Relaxed surfaces of TaHf3SiGa (C2)

Miller indices refer to the conventional cell with roughly a = 5.2 Å, b = 9.2 Å, c = 5.3 Å, beta = 119.4°. A slab's termination, or an adsorbate's site, needn't be the most stable one. Unless it was free, the lattice is the bulk crystal's, which may come from another functional.

A (11-1) slab (4 Ga, 12 Hf, 4 Si and 4 Ta atoms), relaxed in r2SCAN with the first 10 atoms held:
24
Lattice="5.2366 0 0 -1.2689 5.1557 0 0 0 29.9404" pbc="T T F"
Si 0.081 4.043 11.939
Ta 2.699 3.262 12.319
Hf 2.699 0.686 13.57
Ga -1.188 5.03 13.965
Hf 0.186 2.651 14.334
Hf 2.674 3.269 15.607
Si 4.048 0.856 15.992
Ta 1.43 0.076 16.372
Hf 0.161 2.656 17.623
Ga 2.78 1.844 18.018
Hf 1.187 4.442 7.603
Si 2.63 2.003 7.779
Ta -0.013 1.29 8.438
Hf 4.005 3.826 9.451
Ga 1.401 3.027 9.926
Hf 2.75 0.632 10.245
Hf -0.013 1.299 11.545
Hf 2.889 4.621 18.376
Hf 1.408 0.13 19.72
Si 1.486 2.874 20.049
Ta 4.114 2.071 20.425
Hf 2.937 4.601 21.563
Ga 0.292 3.8 22.241
Hf 1.9 1.518 22.311

A (110) slab (4 Ga, 12 Hf, 4 Si and 4 Ta atoms), relaxed in r2SCAN with the first 10 atoms held:
24
Lattice="5.2528 0 0 1.2811 5.1527 0 0 0 29.9062" pbc="T T F"
Ga 1.217 0.841 11.928
Ta 3.843 0.058 12.308
Hf 5.124 2.633 13.556
Si 2.498 1.818 13.951
Hf 2.399 4.596 14.32
Hf 3.878 0.056 15.586
Ga 3.779 2.8 15.972
Ta 1.153 2.016 16.351
Hf 2.434 4.592 17.599
Si 5.06 3.776 17.994
Hf 5.489 1.107 7.612
Ga 5.137 3.938 7.659
Ta 2.536 3.273 8.484
Hf 2.54 0.607 9.487
Si 6.421 4.989 9.941
Hf 5.072 2.593 10.202
Hf 2.589 3.245 11.535
Hf 3.689 1.4 18.353
Hf 1.201 2.06 19.653
Ga 6.368 4.81 20.005
Ta 3.742 3.977 20.426
Hf 3.662 1.379 21.582
Si 1.08 0.611 22.119
Hf 0.923 3.364 22.281

A (111) slab (5 Ga, 15 Hf, 5 Si and 5 Ta atoms), relaxed in r2SCAN with the first 10 atoms held:
30
Lattice="5.3096 0 0 1.5234 8.1805 0 0 0 26.3368" pbc="T T F"
Hf 4.037 4.326 11.033
Ga 1.409 0.6 11.278
Si 5.461 2.476 12.539
Ta 4.326 6.917 12.775
Hf 1.528 4.818 13.088
Hf 2.79 1.992 13.238
Hf 1.518 8.075 13.553
Ga 4.2 4.349 13.798
Si 2.943 6.225 15.058
Ta 5.594 2.486 15.294
Si 1.566 3.131 7.551
Hf 2.818 5.61 8.061
Ta 5.583 7.663 8.063
Hf 4.115 2.636 8.172
Hf 1.345 0.613 8.511
Ga 5.482 4.983 8.59
Si 4.155 6.908 10.093
Ta 1.522 3.176 10.298
Hf 4.055 1.068 10.587
Hf 1.485 6.429 10.673
Hf 2.792 0.384 15.642
Hf 5.577 5.749 15.739
Hf 2.804 3.632 16.104
Ga 1.674 8.118 16.303
Si 4.207 1.77 17.634
Ta 3.11 6.246 17.706
Hf 5.416 4.138 18.114
Hf 1.562 1.261 18.276
Hf 5.644 7.274 18.51
Ga 2.677 3.913 19

A (010) slab (3 Ga, 9 Hf, 3 Si and 3 Ta atoms), relaxed in r2SCAN with the first 6 atoms held:
18
Lattice="5.1718 0 0 2.5695 4.5629 0 0 0 27.4788" pbc="T T F"
Hf 2.586 0 12.137
Si 1.285 2.281 13.043
Ga 3.871 2.281 13.04
Ta 0 0 13.911
Hf 2.58 1.431 15.341
Hf 5.161 3.132 15.341
Hf 0 0 7.75
Ga 1.285 2.281 8.28
Si 3.871 2.281 8.45
Ta 2.586 0 9.278
Hf 5.187 1.44 10.697
Hf 2.554 3.123 10.697
Hf 0 0 16.816
Ga 1.285 2.281 17.669
Si 3.871 2.281 17.665
Ta 2.586 0 18.71
Hf 5.112 1.425 19.873
Hf 2.629 3.137 19.873

A (130) slab (5 Ga, 15 Hf, 5 Si and 5 Ta atoms), relaxed in r2SCAN with the first 10 atoms held:
30
Lattice="5.2528 0 0 -1.4095 8.1802 0 0 0 26.4629" pbc="T T F"
Hf 0.035 2.434 11.068
Si 1.217 6.858 11.323
Ga 3.907 0.53 12.594
Hf -0.163 4.976 12.817
Hf 2.562 2.892 13.123
Ta 1.281 0.036 13.311
Hf 2.597 6.135 13.615
Si -0.064 2.379 13.869
Ga 1.217 4.231 15.14
Hf 3.808 0.496 15.364
Ga 2.592 1.21 7.372
Hf 3.864 5.865 7.822
Hf 1.298 3.671 8.098
Ta 0.076 0.837 8.369
Hf 1.291 6.924 8.574
Si 3.911 3.137 8.693
Ga -0.068 5.002 10.06
Hf 2.534 1.284 10.254
Hf 3.841 7.352 10.603
Ta 2.567 4.525 10.736
Hf -0.142 6.6 15.696
Ta 3.85 3.751 15.854
Hf 1.317 1.65 16.14
Si 2.493 6.073 16.365
Hf 1.176 4.179 17.897
Ga 3.788 7.993 17.877
Hf 3.859 2.158 18.189
Ta 1.162 7.449 18.17
Hf 3.854 5.335 18.567
Si 1.37 1.63 18.938

A (11-2) slab (5 Ga, 15 Hf, 5 Si and 5 Ta atoms), relaxed in r2SCAN with the first 10 atoms held:
30
Lattice="5.3096 0 0 -1.5394 8.1568 0 0 0 26.3713" pbc="T T F"
Hf -0.294 7.581 11.044
Si 3.922 3.137 11.291
Ga 2.66 1.266 12.554
Ta -0.004 4.993 12.791
Hf 2.502 7.084 13.106
Hf -0.011 1.747 13.255
Hf 2.497 3.837 13.571
Si -0.136 7.55 13.818
Ga 3.912 5.679 15.08
Ta 2.787 1.249 15.318
Ga 4.063 0.575 7.37
Ta 1.297 4.267 8.017
Hf 3.814 6.307 8.028
Hf 1.343 1.097 8.174
Hf 3.834 3.127 8.526
Si 1.177 6.916 8.687
Ga -0.154 5.017 10.092
Ta 4.035 0.57 10.269
Hf 1.261 2.678 10.578
Hf 2.5 5.487 10.69
Hf -0.002 3.338 15.678
Hf 1.238 6.147 15.762
Hf -0.01 0.108 16.083
Si 2.654 3.783 16.332
Ga 1.379 1.917 17.767
Ta 3.986 5.682 17.755
Hf 1.209 7.74 18.142
Hf 4.039 2.471 18.288
Hf 1.279 4.623 18.497
Si 3.761 8.054 18.855

A (22-1) slab (5 Ga, 15 Hf, 5 Si and 5 Ta atoms), relaxed in r2SCAN with the first 8 atoms held:
30
Lattice="5.3096 0 0 -0.0159 9.1258 0 0 0 25.4285" pbc="T T F"
Hf 5.288 4.572 11.153
Ta 1.536 0.012 12.017
Ga 0.141 2.296 12.722
Hf 2.78 3.146 12.713
Hf 2.774 6.008 12.714
Si 0.136 6.859 12.723
Hf 4.037 0.016 13.412
Ta 0.268 4.582 14.275
Ta 3.978 9.069 7.909
Ga 2.699 2.323 7.975
Si 2.69 6.809 8.119
Hf 0.059 3.1 8.308
Hf -0.005 6.12 8.264
Hf 1.332 0.004 8.913
Ta 2.796 4.562 9.613
Hf 4.075 1.456 10.413
Si 1.443 2.295 10.464
Ga 1.424 6.842 10.474
Hf 4.056 7.696 10.46
Ga 4.149 6.84 14.949
Hf 1.486 1.463 14.995
Si 4.15 2.325 14.967
Hf 1.481 7.721 14.961
Hf 2.764 4.6 15.805
Ta 4.309 0.026 16.401
Hf 0.249 3.106 17.1
Hf 0.244 6.18 17.183
Si 2.904 6.935 17.31
Ga 2.972 2.282 17.403
Hf 1.524 0.012 17.726

A (001) slab (3 Ga, 9 Hf, 3 Si and 3 Ta atoms), relaxed in r2SCAN with the first 6 atoms held:
18
Lattice="5.1718 0 0 2.5859 4.6373 0 0 0 27.2576" pbc="T T F"
Hf 5.178 4.631 12.063
Si 1.301 2.332 12.913
Ga 3.887 2.329 12.913
Hf 2.596 4.631 13.764
Hf 2.602 1.426 15.195
Ta 5.188 3.2 15.195
Hf 5.163 0.02 7.699
Ga 6.473 2.335 8.188
Si 3.845 2.353 8.424
Hf 5.178 4.636 9.211
Hf 5.207 1.44 10.613
Ta 2.556 3.21 10.63
Hf 0.034 0.012 16.692
Si 3.935 2.362 17.448
Ga 6.474 2.354 17.464
Hf 2.618 0.022 18.555
Ta 2.709 3.324 19.523
Hf 5.114 1.51 19.736

A (10-1) slab (5 Ga, 15 Hf, 5 Si and 5 Ta atoms), relaxed in r2SCAN:
30
Lattice="5.2366 0 0 0 9.2747 0 0 0 25.4277" pbc="T T F"
Hf 2.701 9.229 7.747
Ga 1.293 2.287 7.989
Si 1.326 6.92 8.043
Hf 3.948 3.234 8.304
Ta 3.923 6.172 8.425
Hf 0.037 9.245 8.995
Hf 1.406 4.645 9.521
Ta 2.756 1.447 10.38
Si 0.133 2.318 10.437
Hf 2.735 7.821 10.442
Ga 0.14 6.926 10.525
Hf 3.912 4.653 11.122
Hf 0.181 0.017 12.006
Ga 4.048 2.32 12.714
Hf 1.43 3.24 12.714
Ta 1.43 6.069 12.714
Si 4.048 6.937 12.714
Hf 2.679 0.017 13.422
Hf 4.185 4.653 14.306
Ga 2.721 6.926 14.903
Ta 0.104 1.447 15.048
Si 2.727 2.318 14.99
Hf 0.126 7.821 14.985
Hf 1.454 4.645 15.906
Hf 2.823 9.245 16.433
Ta 4.173 6.172 17.002
Hf 4.148 3.234 17.124
Ga 1.567 2.287 17.438
Si 1.535 6.92 17.384
Hf 0.159 9.229 17.68

A (13-1) slab (5 Ga, 15 Hf, 5 Si and 5 Ta atoms), relaxed in r2SCAN with the first 10 atoms held:
30
Lattice="5.2366 0 0 1.4301 8.1974 0 0 0 26.4695" pbc="T T F"
Hf 1.244 3.211 11.07
Ga 5.317 7.645 11.322
Si 2.618 1.304 12.599
Hf 1.455 5.76 12.819
Hf 3.968 3.674 13.126
Ta 5.237 0.813 13.314
Hf 3.943 6.927 13.619
Ga 1.349 3.164 13.871
Si 5.317 5.02 15.148
Hf 2.724 1.278 15.368
Si 4.002 1.977 7.519
Hf 2.678 6.631 7.865
Hf 5.226 4.458 8.11
Ta 1.219 1.582 8.351
Ga 2.616 3.894 8.617
Hf 5.265 7.719 8.56
Si 1.347 5.781 10.065
Hf 3.982 2.059 10.294
Hf 2.697 8.143 10.613
Ta 3.949 5.301 10.717
Hf 1.427 7.401 15.69
Ta 2.687 4.54 15.863
Hf 5.212 2.447 16.192
Ga 4.037 6.865 16.374
Si 1.349 0.599 17.79
Hf 5.416 4.994 17.895
Ta 3.979 0.049 18.202
Hf 2.684 2.953 18.194
Hf 2.698 6.196 18.646
Ga 5.193 2.354 19.11

A (20-1) slab (5 Ga, 15 Hf, 5 Si and 5 Ta atoms), relaxed in r2SCAN with the first 8 atoms held:
30
Lattice="6.5058 0 0 -0.1053 6.5049 0 0 0 27.9294" pbc="T T F"
Ga 3.27 0.002 12.672
Si -0.033 3.253 12.672
Ta 5.494 1.021 13.965
Hf 2.205 2.25 13.964
Hf 4.212 4.29 13.966
Hf 0.925 5.518 13.965
Si 3.279 0.007 15.258
Ga -0.029 3.261 15.258
Ga 3.474 0.054 7.446
Hf 2.149 2.123 8.808
Hf 0.936 5.56 8.81
Hf 4.198 4.263 8.858
Ta 5.469 1.001 9.023
Ga -0.024 3.277 9.958
Si 3.15 6.475 10.081
Hf 4.235 2.244 11.339
Ta 2.176 4.274 11.32
Hf 1.003 1.039 11.356
Hf 5.395 5.484 11.354
Hf 1.022 1.056 16.575
Hf 4.247 2.26 16.603
Ta 2.182 4.277 16.598
Hf 5.416 5.503 16.575
Ga 3.157 6.498 17.833
Si -0.004 3.289 17.907
Ta 5.532 1.033 18.92
Hf 4.265 4.289 19.082
Hf 0.964 5.535 19.141
Hf 2.113 2.171 19.169
Si 3.449 0.073 20.286
